Relaxed structures: amorphous SiO2/HfO2 with an oxide layer of 75% Pa and 25% Sc

Each slab has the added oxide between SiO2 below and HfO2 above. Learned potentials melted, quenched and relaxed it. DFT then relaxed only its middle, for up to 12 steps.

A slab (Hf24O114Pa6Sc2Si24), relaxed in r2SCAN:
170
Lattice="10.5 0 0 0 10.5 0 0 0 30" pbc="T T F"
O 4.412 6.795 5.437
O 7.144 5.593 5.538
O 6.762 8.245 5.576
O 9.366 8.758 5.585
O 7.743 0.365 5.771
O 1.712 7.989 5.767
O 9.973 4.476 6.019
O 1.966 5.513 5.973
Si 6.051 6.814 5.952
Si 2.872 6.86 6.157
Si 7.913 9.271 6.165
O 7.751 3.126 6.316
Si 8.308 4.665 6.342
O 5.55 1.588 6.447
Si 0.274 8.526 6.405
Si 7.18 1.645 6.646
Si 0.908 4.649 6.879
O 0.64 10.018 6.896
O 3.124 0.401 6.997
O 1.903 3.441 7.402
Si 4.538 0.977 7.564
O 5.881 6.712 7.564
O 10.245 7.582 7.605
O 8.402 5.485 7.739
O 3.268 7.054 7.735
O 7.734 9.245 7.814
Si 1.796 0.036 7.867
O 4.245 4.676 7.939
O 7.498 1.3 8.224
O 0.429 5.288 8.311
Si 4.544 6.226 8.322
Si 3.195 3.532 8.414
Si 9.655 6.299 8.39
O 5.365 10.351 8.415
O 4.045 2.17 8.522
O 1.057 1.199 8.762
Si 6.973 10.341 8.773
O 2.264 9.379 8.913
O 2.754 3.98 9.905
O 4.87 6.499 9.878
O 9.409 6.508 9.96
Si 0.446 1.018 10.33
O 1.334 7.42 10.345
O 7.326 9.922 10.253
Si 1.713 8.973 10.363
O 0.385 9.904 10.614
O 9.502 1.637 10.805
Si 0.183 6.476 10.975
Si 2.389 4.609 11.342
O 0.824 5.024 11.301
O 1.492 1.648 11.37
Si 4.841 5.996 11.415
O 2.851 9.298 11.433
O 5.391 4.488 11.596
O 3.256 5.922 11.783
Si 6.901 9.982 11.793
O 5.346 9.763 11.975
Si 8.701 1.967 12.22
O 7.81 3.321 12.191
O 10.164 7.116 12.329
O 7.388 0.907 12.35
O 5.676 6.988 12.392
O 3.729 1.084 12.538
O 2.763 3.538 12.503
Si 3.837 9.94 12.528
O 7.622 8.753 12.594
Si 2.349 1.97 12.696
Pa 5.905 3.174 13.179
Si 6.72 7.603 13.453
O 9.528 1.819 13.577
O 3.603 9.217 13.916
O 0.904 9.259 13.939
Pa 9.703 8.256 13.967
O 7.979 6.751 14.06
O 1.755 1.788 14.153
O 6.098 4.95 14.316
O 7.075 2.492 14.808
O 4.459 2.677 14.801
O 6.204 8.349 14.755
O 0.649 6.967 15.072
O 9.261 4.55 15.152
Hf 2.306 8.39 15.209
Sc 9.224 2.503 15.436
O 8.957 9.294 15.636
Sc 2.408 2.664 15.757
O 4.085 7.485 15.862
O 2.557 4.697 16.024
Pa 7.412 5.278 15.951
O 5.631 0.171 16.311
O 0.486 3.207 16.406
O 2.29 9.865 16.396
Pa 5.641 2.191 16.58
Pa 0.421 5.386 16.56
Hf 5.59 8.709 16.609
O 5.344 4.306 16.833
Hf 3.965 5.813 16.935
O 8.917 6.263 17.03
O 8.586 0.894 17.086
O 7.872 3.349 17.066
O 2.061 6.988 17.199
Si 8.757 9.742 17.174
O 3.575 1.838 17.269
O 6.082 6.742 17.413
O 7.398 8.976 17.747
Hf 2.777 0.088 18.137
O 9.975 9.3 18.097
O 4.413 9.086 18.407
O 1.22 1.351 18.46
Hf 8.264 2.06 18.747
O 0.534 5.769 18.808
O 6.219 2.083 18.897
O 3.593 5.685 18.883
Hf 7.31 7.233 19.148
O 1.714 9.168 19.245
Hf 2.027 7.225 19.258
O 9.674 3.292 19.355
O 7.986 5.501 19.708
O 9.034 0.606 19.854
O 3.586 0.574 20.013
O 8.963 7.807 20.096
Hf 10.223 9.462 20.087
Pa 0.923 2.373 20.163
O 3.173 3.331 20.39
Hf 9.826 5.796 20.425
Hf 4.91 2.05 20.47
Hf 4.575 9.174 20.49
O 6.107 7.793 20.63
O 3.484 7.393 20.704
Hf 3.982 5.14 20.757
O 5.614 4.049 20.929
O 0.741 7.35 20.9
O 5.866 0.347 21.031
O 0.897 0.433 21.038
O 0.773 4.292 21.048
O 4.741 2.244 22.623
O 9.995 2.242 22.599
O 4.74 5.743 22.622
O 9.994 5.741 22.599
O 4.74 9.242 22.623
O 9.994 9.241 22.599
O 2.023 2.235 22.808
O 7.268 2.245 22.806
O 2.022 5.737 22.805
O 7.267 5.742 22.807
O 2.023 9.238 22.808
O 7.266 9.243 22.809
Hf 0.909 0.487 23.087
Hf 6.153 0.493 23.104
Hf 0.908 3.987 23.084
Hf 6.153 3.992 23.105
Hf 0.908 7.488 23.084
Hf 6.153 7.491 23.104
Hf 3.488 2.236 24.206
Hf 8.745 2.242 24.187
Hf 3.487 5.737 24.204
Hf 8.745 5.741 24.186
Hf 3.489 9.236 24.206
Hf 8.744 9.241 24.186
O 2.34 0.486 24.627
O 4.784 0.49 24.578
O 7.597 0.494 24.622
O 10.036 0.491 24.554
O 2.341 3.987 24.622
O 4.784 3.99 24.58
O 7.599 3.993 24.623
O 10.039 3.988 24.555
O 2.34 7.486 24.622
O 4.784 7.488 24.579
O 7.598 7.491 24.621
O 10.038 7.492 24.553

A slab (Hf24O114Pa6Sc2Si24), relaxed in r2SCAN:
170
Lattice="10.5 0 0 0 10.5 0 0 0 29" pbc="T T F"
O 4.008 6.889 5.043
O 0.987 2.714 5.181
O 1.86 5.415 5.169
O 1.375 8.033 5.227
O 0.278 0.039 5.374
O 5.607 4.732 5.413
O 6.736 7.254 5.428
Si 2.464 6.873 5.64
O 9.162 8.438 5.581
Si 5.41 6.345 5.737
O 5.872 1.86 5.764
Si 0.933 4.253 5.803
O 9.908 4.815 5.908
Si 0.179 8.973 5.88
Si 1.073 1.298 6.033
O 6.916 9.828 6.027
Si 6.163 3.413 6.231
O 7.766 3.491 6.249
Si 7.649 8.38 6.219
O 2.594 0.757 6.254
Si 6.219 0.589 6.761
Si 8.824 4.387 7.049
O 1.383 4.031 7.332
O 5.21 6.527 7.336
O 2.664 7.051 7.26
O 4.829 0.07 7.457
O 0.377 8.959 7.479
O 0.527 1.597 7.563
Si 3.307 0.58 7.709
O 5.564 3.476 7.731
O 8.032 5.595 7.729
O 7.77 8.082 7.829
O 7.292 1.156 7.873
Si 3.836 6.4 8.187
O 3.392 2.081 8.331
Si 0.557 3.048 8.311
O 9.531 3.603 8.289
O 3.46 4.846 8.309
Si 4.21 3.451 8.595
O 2.446 10.055 8.671
Si 8.1 6.847 8.781
Si 1.125 9.163 8.867
Si 7.353 1.558 9.454
O 9.477 6.915 9.61
O 1.431 7.744 9.611
O 4.269 6.926 9.682
O 0.054 9.944 9.772
O 8.898 1.352 9.88
O 0.755 2.657 9.895
O 7.036 3.111 9.866
O 6.927 7.064 9.872
O 6.304 0.598 10.22
O 4.498 3.326 10.185
Si 0.271 7.148 10.609
Si 5.568 6.706 10.662
Si 10.015 2.042 10.815
Si 5.907 3.622 10.918
O 5.838 5.225 11.196
Si 9.944 9.77 11.258
O 0.586 5.819 11.412
Sc 6.511 9.612 11.398
O 8.382 9.59 11.492
O 9.339 3.199 11.681
O 0.066 8.34 11.726
O 10.408 0.766 11.905
O 5.568 7.752 11.922
O 6.201 3.003 12.36
Sc 10.351 4.517 12.654
O 1.292 3.229 13.038
O 6.081 9.981 13.376
O 7.993 1.308 14.13
Hf 7.031 3.479 14.085
O 8.844 4.364 14.125
O 10.323 9.4 14.19
O 5.946 5.158 14.426
Pa 5.87 7.764 14.355
Si 6.625 0.52 14.495
Si 1.922 3.332 14.51
Pa 10.271 0.798 14.643
O 7.81 8.019 14.561
O 5.567 1.791 14.661
O 3.458 3.773 14.727
O 4.05 6.978 14.655
O 1.986 1.758 15.036
O 0.968 4.334 15.389
O 3.667 9.608 15.569
O 9.893 2.28 15.873
O 6.432 10.24 15.915
Pa 4.423 5.255 15.984
Pa 9.553 8.323 16.027
Pa 3.98 1.35 16.105
O 1.562 7.482 16.137
O 7.333 3.493 16.153
O 9.113 6.33 16.186
Pa 9.51 4.291 16.32
Si 2.417 8.866 16.291
O 9.073 10.274 16.267
O 5.921 6.916 16.41
O 1.248 10.03 16.357
O 4.718 3.239 16.892
O 3.093 5.52 17.686
O 2.895 1.236 17.833
O 8.063 8.384 17.766
O 2.824 8.673 17.923
O 5.423 1.197 17.984
Hf 7.001 10.288 17.959
Hf 6.52 3.188 18.059
O 0.276 5.242 18.072
O 5.632 5.135 18.228
O 0.181 8.502 18.2
O 0.193 1.407 18.259
Hf 1.571 6.798 18.312
O 5.611 8.751 18.341
O 7.868 1.692 18.366
O 8.245 4.351 18.39
Hf 6.593 6.963 18.409
Hf 1.362 10.39 18.488
Hf 4.045 5.031 19.631
Hf 9.4 1.433 19.679
Hf 4.084 1.557 19.685
O 3.09 3.332 19.742
Hf 9.559 5.098 19.698
O 8.183 6.729 19.706
Hf 9.296 8.459 19.701
Hf 4.127 8.701 19.74
O 8.171 10.12 19.657
O 2.913 6.837 19.822
O 2.842 10.345 19.922
O 5.617 3.175 20.01
O 0.248 6.811 20.136
O 5.428 6.882 20.123
O 10.231 3.265 20.205
O 0.139 10.222 20.181
O 5.354 10.358 20.242
O 4.246 1.539 21.82
O 9.497 1.542 21.809
O 4.246 5.038 21.82
O 9.5 5.044 21.806
O 4.242 8.546 21.821
O 9.496 8.553 21.806
O 1.528 1.543 22.012
O 6.774 1.54 22.014
O 1.528 5.04 22.008
O 6.774 5.043 22.006
O 1.525 8.545 22.013
O 6.772 8.543 22.007
Hf 0.414 3.291 22.291
Hf 5.661 3.291 22.3
Hf 0.415 6.792 22.289
Hf 5.66 6.792 22.301
Hf 0.412 10.295 22.294
Hf 5.658 10.292 22.303
Hf 2.998 1.54 23.406
Hf 8.252 1.541 23.397
Hf 2.997 5.038 23.404
Hf 8.25 5.043 23.391
Hf 2.996 8.542 23.407
Hf 8.249 8.543 23.392
O 1.85 3.292 23.827
O 4.294 3.288 23.776
O 7.105 3.295 23.822
O 9.545 3.294 23.762
O 1.852 6.789 23.822
O 4.295 6.79 23.776
O 7.106 6.794 23.82
O 9.547 6.795 23.759
O 1.85 10.293 23.827
O 4.294 10.291 23.782
O 7.104 10.29 23.825
O 9.545 10.295 23.769

A slab (Hf24O114Pa6Sc2Si24), relaxed in r2SCAN:
170
Lattice="10.5 0 0 0 10.5 0 0 0 30" pbc="T T F"
O 7.545 0.778 5.43
O 10.329 0.141 5.546
O 1.851 8.677 5.658
O 4.796 1.503 5.774
O 2.276 0.732 5.924
O 6.737 3.185 5.942
O 2.401 5.958 5.876
Si 8.825 0.057 6.158
Si 6.364 1.635 6.187
O 4.416 7.71 6.159
O 8.548 8.969 6.153
Si 2.773 7.508 6.311
Si 1.202 10.078 6.251
O 2.776 3.269 6.434
O 6.147 5.694 6.354
Si 3.366 1.736 6.541
Si 2.027 4.667 6.844
O 0.393 4.509 6.89
Si 6.69 4.343 7.054
O 9.346 6.672 7.094
Si 5.548 6.995 7.115
Si 8.456 7.984 7.419
O 8.212 4.478 7.597
O 6.854 7.806 7.627
O 8.913 0.657 7.69
Si 9.656 5.201 7.705
O 6.475 1.238 7.769
O 0.888 9.844 7.842
O 2.497 7.604 7.911
O 3.584 1.217 8.056
O 5.593 3.934 8.197
O 2.55 5.073 8.332
O 4.798 6.534 8.476
O 9.142 8.653 8.724
Si 7.773 1.135 8.753
Si 3.217 6.475 8.822
Si 0.05 9.358 9.144
O 10.115 5.268 9.253
O 8.555 2.313 9.531
Si 3.174 1.746 9.588
Si 5.539 3.621 9.803
O 7.188 0.074 9.853
O 3.939 3.231 9.966
O 0.838 8.206 9.996
O 10.332 0.057 10.163
O 1.751 2.24 10.243
O 2.93 6.691 10.376
O 3.744 0.535 10.512
O 6.177 2.335 10.533
O 6.14 4.899 10.552
Sc 9.847 1.756 10.879
Si 9.95 5.137 10.854
Si 6.79 0.962 11.143
Si 1.586 7.31 11.058
O 8.525 5.727 11.326
O 10.371 3.697 11.468
O 0.717 5.987 11.475
Si 6.949 5.646 11.759
Pa 2.372 3.8 11.945
O 8.147 1.067 12.021
Si 4.058 0.668 12.111
O 5.678 0.349 12.168
O 6.136 6.971 12.174
O 3.744 5.115 12.441
O 1.982 7.958 12.442
O 3.568 2.158 12.538
O 3.254 10.12 13.003
O 6.847 4.848 13.181
Sc 5.014 6.234 13.613
Si 2.662 8.769 13.646
O 6.658 2.356 13.981
O 1.91 3.912 14.023
O 9.191 2.361 14.124
O 9.512 9.945 14.194
Pa 7.679 0.561 14.255
O 3.898 7.923 14.308
O 1.519 9.095 14.725
Pa 7.956 3.757 14.8
O 5.507 0.132 14.862
O 4.207 4.418 15.196
O 7.26 8.826 15.344
Si 0.088 9.549 15.348
Si 2.769 3.597 15.376
O 8.783 5.624 15.476
O 5.913 6.264 15.584
O 2.643 1.993 15.654
Pa 5.117 9.158 16.097
O 7.742 1.678 16.17
O 0.256 0.335 16.297
O 9.957 8.351 16.269
Si 5.193 5.037 16.385
O 6.346 3.885 16.608
Pa 8.144 7.274 16.591
O 2.252 4.077 16.842
Hf 1.177 1.888 17.041
O 10.138 3.169 17.056
O 3.37 9.556 17.184
O 5.92 0.193 17.591
O 6.372 8.045 17.581
Hf 6.602 2.13 17.706
O 4.43 5.46 17.722
O 8.554 5.854 18.353
O 1.221 0.423 18.749
O 4.709 2.836 18.654
Pa 9.95 4.311 18.831
Hf 3.061 4.388 18.785
O 1.456 2.91 18.902
O 8.056 2.935 18.87
O 1.278 5.505 18.881
O 8.518 8.328 18.862
O 8.422 0.311 18.968
O 1.242 8.326 18.988
Hf 2.908 9.517 19.126
Hf 6.738 9.502 19.092
O 4.77 8.725 19.337
Hf 10.1 9.653 19.358
O 6.318 0.746 20.139
O 3.304 5.893 20.215
O 3.222 0.651 20.332
O 6.506 6.012 20.324
Hf 1.319 6.906 20.43
Hf 8.272 6.916 20.398
Hf 1.389 1.697 20.499
Hf 8.249 1.747 20.503
Hf 4.823 2.064 20.518
Hf 4.886 7.098 20.523
O 9.959 5.791 20.579
O 10.155 0.555 20.794
O 10.014 3.063 20.776
O 3.046 3.196 20.894
O 10.075 8.343 20.936
O 6.755 8.482 20.927
O 6.572 3.033 21.048
O 2.905 8.32 20.959
O 1.312 1.954 22.598
O 4.813 1.953 22.595
O 8.315 1.955 22.593
O 1.305 7.205 22.59
O 4.814 7.203 22.59
O 8.324 7.205 22.59
O 1.31 4.479 22.786
O 4.812 4.478 22.787
O 8.313 4.481 22.782
O 1.312 9.732 22.785
O 4.813 9.729 22.786
O 8.315 9.732 22.782
Hf 3.06 3.364 23.08
Hf 6.563 3.365 23.077
Hf 10.061 3.363 23.078
Hf 3.06 8.618 23.074
Hf 6.566 8.616 23.072
Hf 10.063 8.613 23.075
Hf 1.312 0.698 24.18
Hf 4.813 0.7 24.177
Hf 8.315 0.699 24.175
Hf 1.31 5.952 24.174
Hf 4.813 5.951 24.174
Hf 8.315 5.951 24.173
O 6.564 1.993 24.548
O 3.059 7.244 24.542
O 6.565 7.244 24.542
O 3.063 1.994 24.553
O 10.059 1.991 24.552
O 3.061 4.804 24.602
O 6.563 4.803 24.601
O 10.06 4.799 24.602
O 10.063 7.242 24.553
O 10.063 10.048 24.603
O 3.062 10.052 24.601
O 6.564 10.051 24.6

A slab (Hf24O114Pa6Sc2Si24), relaxed in r2SCAN:
170
Lattice="10.5 0 0 0 10.5 0 0 0 29" pbc="T T F"
O 3.939 5.173 5.042
O 6.318 6.711 5.019
O 8.316 8.392 5.197
O 9.181 1.003 5.339
O 1.421 1.264 5.272
O 1.202 4.577 5.337
O 3.978 0.631 5.473
O 8.992 4.563 5.535
O 10.44 6.802 5.545
O 5.67 9.144 5.505
O 0.269 9.429 5.473
O 6.534 1.057 5.697
Si 5.37 5.598 5.71
Si 6.825 8.054 5.78
Si 0.126 0.5 5.856
O 6.305 4.277 5.867
Si 2.709 4.539 5.929
Si 9.786 8.22 5.904
Si 10.389 5.257 6.018
Si 5.329 0.082 6.148
Si 2.78 1.459 6.142
O 3.137 3.019 6.226
Si 7.97 1.132 6.42
Si 7.769 4.099 6.525
O 8.038 2.604 7.055
O 4.993 6.322 7.111
O 2.613 5.385 7.314
O 7.034 8.044 7.409
O 0.086 0.824 7.468
O 9.595 8.329 7.519
O 8.042 10.459 7.532
O 2.591 0.856 7.643
O 10.423 5.112 7.652
O 5.168 0.045 7.771
O 7.86 4.992 7.875
Si 8.206 8.943 8.098
Si 3.793 6.082 8.154
Si 1.27 0.757 8.569
Si 9.235 4.966 8.744
O 3.165 7.227 9.106
O 4.729 5.292 9.257
O 1.071 9.833 9.328
Si 5.012 10.447 9.398
O 9.297 6.347 9.588
O 1.319 1.866 9.723
O 8.269 8.851 9.678
O 3.389 3.282 9.782
O 9.402 3.787 9.811
O 4.87 8.928 9.931
O 3.709 0.711 9.992
O 6.311 0.578 10.136
O 6.019 3.133 10.192
Si 4.71 4.053 10.234
Si 2.778 1.958 10.438
Si 9.009 7.64 10.464
Si 3.716 7.938 10.487
Si 1.036 9.343 10.876
Si 6.541 1.866 11.089
O 10.36 8.233 11.14
O 2.471 8.68 11.187
O 8.108 2.139 11.335
Si 9.065 3.445 11.366
O 7.981 7.277 11.627
O 4.311 6.977 11.653
O 4.541 4.413 11.827
O 0.692 0.042 11.889
O 2.72 2.048 12.028
O 8.366 4.699 12.131
O 10.346 2.994 12.206
O 5.865 1.771 12.566
Si 4.751 5.82 12.691
Si 7.897 6.123 12.771
O 6.311 5.953 13.082
Pa 0.853 1.597 13.405
Sc 3.815 3.09 13.55
O 7.059 8.913 13.67
O 1.915 3.761 13.847
O 8.646 0.62 13.931
O 3.927 5.391 14.001
O 8.789 6.737 13.96
O 1.693 7.059 14.032
Pa 9.073 9.015 14.003
Hf 6.855 1.637 14.414
O 0.55 9.74 14.48
O 2.72 1.453 14.56
O 3.987 8.861 14.612
O 5.428 3.219 14.79
Pa 1.861 5.4 15.173
Hf 2.133 8.621 15.292
O 0.268 2.025 15.418
O 6.071 0.29 15.537
O 10.32 4.665 15.491
Pa 5.882 8.642 15.459
O 7.806 2.975 15.604
O 6.055 6.579 15.768
O 8.174 8.704 15.992
Hf 6.214 4.52 16.226
O 0.279 7.465 16.158
Hf 2.013 1.702 16.442
O 2.953 7.054 16.393
O 2.598 3.665 16.626
O 2.497 10.186 16.726
Pa 9.447 3.512 16.926
O 7.959 5.113 17.075
Pa 9.212 7.163 17.358
O 4.954 5.185 17.632
O 5.616 2.688 17.698
O 5.119 8.824 17.809
O 0.385 1.709 17.899
O 10.408 5.245 17.998
O 10.104 9.101 18.129
Hf 4.014 6.927 18.188
O 3.091 1.693 18.272
O 8.238 2.314 18.424
Sc 9.202 0.405 18.478
Hf 3.875 3.675 18.522
Hf 3.561 10.176 18.514
O 7.733 7.641 18.748
O 2.597 8.353 18.783
O 2.759 5.586 18.854
O 7.426 -0.001 19.2
Hf 6.419 1.903 19.357
Hf 6.355 8.782 19.602
Hf 1.318 1.855 19.741
Hf 0.987 5.124 19.698
Hf 0.888 8.896 19.669
O 2.214 0.007 19.938
O 5.055 0.133 19.889
O 2.37 3.507 19.918
O 0.11 7.041 20.022
O 4.988 7.31 19.985
O 10.245 0.194 20.132
O 5.111 3.333 20.089
O 10.38 3.458 20.104
O 1.027 1.807 21.749
O 1.028 5.317 21.747
O 1.029 8.815 21.748
O 6.278 1.808 21.751
O 6.278 5.313 21.751
O 6.278 8.814 21.751
O 3.75 1.818 21.945
O 9 1.818 21.944
O 3.751 5.317 21.945
O 8.999 5.317 21.943
O 3.75 8.816 21.944
O 9.002 8.816 21.944
Hf 4.866 0.067 22.234
Hf 10.116 0.067 22.232
Hf 4.865 3.567 22.237
Hf 10.113 3.569 22.234
Hf 4.865 7.068 22.234
Hf 10.116 7.067 22.232
Hf 2.28 1.814 23.333
Hf 7.53 1.815 23.335
Hf 2.279 5.316 23.333
Hf 7.53 5.316 23.335
Hf 2.28 8.815 23.333
Hf 7.532 8.815 23.334
O 0.986 0.067 23.705
O 6.238 0.067 23.707
O 0.987 3.568 23.703
O 6.237 3.566 23.709
O 0.986 7.068 23.705
O 6.237 7.07 23.707
O 3.427 0.066 23.758
O 8.678 0.066 23.757
O 3.428 3.566 23.761
O 8.678 3.568 23.761
O 3.428 7.066 23.758
O 8.679 7.065 23.759

A slab (Hf24O114Pa6Sc2Si24), relaxed in r2SCAN:
170
Lattice="10.5 0 0 0 10.5 0 0 0 30" pbc="T T F"
O 1.486 5.811 5.309
O 1.448 0.438 5.603
O 2.027 2.975 5.565
O 0.643 8.482 5.666
O 9.312 0.175 5.984
O 3.98 1.221 5.981
Si 1.259 4.335 6.023
O 6.756 0.891 6.146
O 10.128 4.132 6.062
Si 1.515 7.2 6.218
O 5.111 9.277 6.227
Si 0.287 9.986 6.225
Si 2.407 1.551 6.299
O 3.102 7.544 6.432
Si 5.26 0.381 6.551
Si 8.188 0.898 6.958
Si 4.492 8.036 7.11
O 7.865 5.227 7.239
O 8.543 2.497 7.285
Si 9.067 4.085 7.318
O 5.612 6.841 7.306
O 1.867 4.511 7.526
O 0.76 6.857 7.625
O 0.387 9.993 7.848
O 2.063 1.444 7.929
Si 6.961 6.324 8.104
O 5.217 0.581 8.152
O 8.077 10.421 8.303
Si 0.943 5.465 8.446
O 7.754 7.709 8.537
O 10.018 4.666 8.569
O 4.125 8.691 8.567
Si 0.948 0.635 8.85
O 10.387 1.779 9.307
Si 7.73 9.17 9.274
Si 4.861 9.972 9.26
O 6.674 5.483 9.475
O 6.237 9.369 9.902
O 1.434 5.543 9.988
O 1.565 10.276 10.032
O 8.165 3.256 10.089
O 4.092 0.144 10.483
Si 9.557 2.503 10.516
O 8.727 9.279 10.532
Si 7.231 4.502 10.656
Si 2.651 10.445 11.21
O 10.427 3.638 11.276
O 5.929 3.874 11.387
Si 1.085 4.792 11.403
O 9.266 1.271 11.522
O 8.106 5.34 11.748
Si 9.191 10.179 11.809
O 2.236 1.301 11.953
O 2.357 3.978 11.953
O 2.823 9.12 12.108
O 0.101 9.549 12.233
O 6.532 1.554 12.414
O 0.558 5.874 12.498
Si 5.73 2.948 12.698
O 4.437 6.622 12.669
Si 2.623 2.623 12.806
O 4.206 2.597 13.029
O 8.123 10.047 13.03
Pa 5.023 8.256 13.187
Si 6.987 0.558 13.604
Pa 9.071 5.626 13.639
Pa 1.141 8.388 13.635
O 5.71 10.066 13.866
O 6.367 3.584 14.015
O 9.763 7.55 13.969
O 1.778 2.518 14.178
O 7.286 6.698 14.259
O 3.278 8.591 14.442
O 0.846 10.074 14.778
O 7.412 1.388 14.932
O 8.429 3.982 15.047
Si 7.055 2.957 15.44
O 10.418 5.372 15.451
O 5.414 7.799 15.511
O 3.453 0.618 15.649
O 2.557 4.969 15.633
Si 6.561 6.66 15.715
O 5.708 5.287 15.818
O 1.544 7.427 15.814
Pa 1.49 1.285 15.91
O 5.464 2.704 16.203
Si 1.299 5.86 16.168
Pa 3.543 8.629 16.564
O 0.166 2.62 16.769
Sc 9.427 4.143 16.86
Pa 4.177 4.565 16.946
O 7.495 6.641 17.024
O 7.692 3.026 17.063
Hf 4.605 1.207 17.244
O 5.088 9.817 17.227
O 2.956 2.65 17.33
O 2.068 9.983 17.394
O 3.57 6.552 17.492
O 0.996 5.552 17.752
O 5.77 4.488 18.671
O 6.042 1.289 18.815
O 8.643 4.69 18.892
O 6.161 8.229 19.037
O 0.937 1.145 19.132
O 3.525 1.059 19.116
O 8.562 1.2 19.09
Hf 7.321 2.9 19.133
Hf 7.383 6.658 19.081
O 0.942 8.211 19.125
O 8.671 8.238 19.056
O 3.427 8.358 19.094
O 3.15 4.599 19.161
Hf 2.167 6.584 19.224
Hf 2.201 2.736 19.329
Sc 7.362 9.928 19.371
Hf 2.019 9.918 19.488
O 0.56 3.23 20.372
Hf 9.909 1.194 20.538
Hf 4.735 4.682 20.542
O 0.602 6.228 20.538
Hf 9.767 4.737 20.618
O 5.893 6.326 20.587
Hf 4.816 8.2 20.569
Hf 9.977 8.175 20.56
Hf 4.852 1.17 20.658
O 5.898 2.975 20.738
O 5.91 9.98 20.814
O 0.549 9.941 20.902
O 3.323 2.825 21.022
O 8.555 2.968 20.988
O 3.365 6.478 20.965
O 8.547 6.47 20.975
O 8.591 9.951 21.027
O 3.367 9.952 21.092
O 4.48 1.189 22.697
O 9.726 1.198 22.685
O 4.484 4.691 22.694
O 9.728 4.696 22.688
O 4.484 8.184 22.7
O 9.731 8.193 22.689
O 1.953 1.184 22.881
O 7.199 1.199 22.889
O 1.953 4.684 22.883
O 7.201 4.701 22.893
O 1.957 8.183 22.888
O 7.202 8.196 22.892
Hf 3.069 2.936 23.174
Hf 8.315 2.948 23.173
Hf 3.071 6.432 23.178
Hf 8.317 6.447 23.177
Hf 3.07 9.935 23.179
Hf 8.314 9.948 23.172
Hf 0.479 1.186 24.269
Hf 5.731 1.194 24.282
Hf 0.481 4.684 24.272
Hf 5.73 4.694 24.284
Hf 0.482 8.184 24.273
Hf 5.732 8.191 24.287
O 9.687 2.944 24.645
O 9.684 9.948 24.643
O 1.629 2.933 24.695
O 4.437 2.943 24.651
O 6.88 2.945 24.704
O 1.626 6.431 24.696
O 4.434 6.435 24.659
O 6.879 6.447 24.71
O 9.685 6.442 24.651
O 1.625 9.934 24.696
O 4.433 9.941 24.658
O 6.876 9.945 24.701
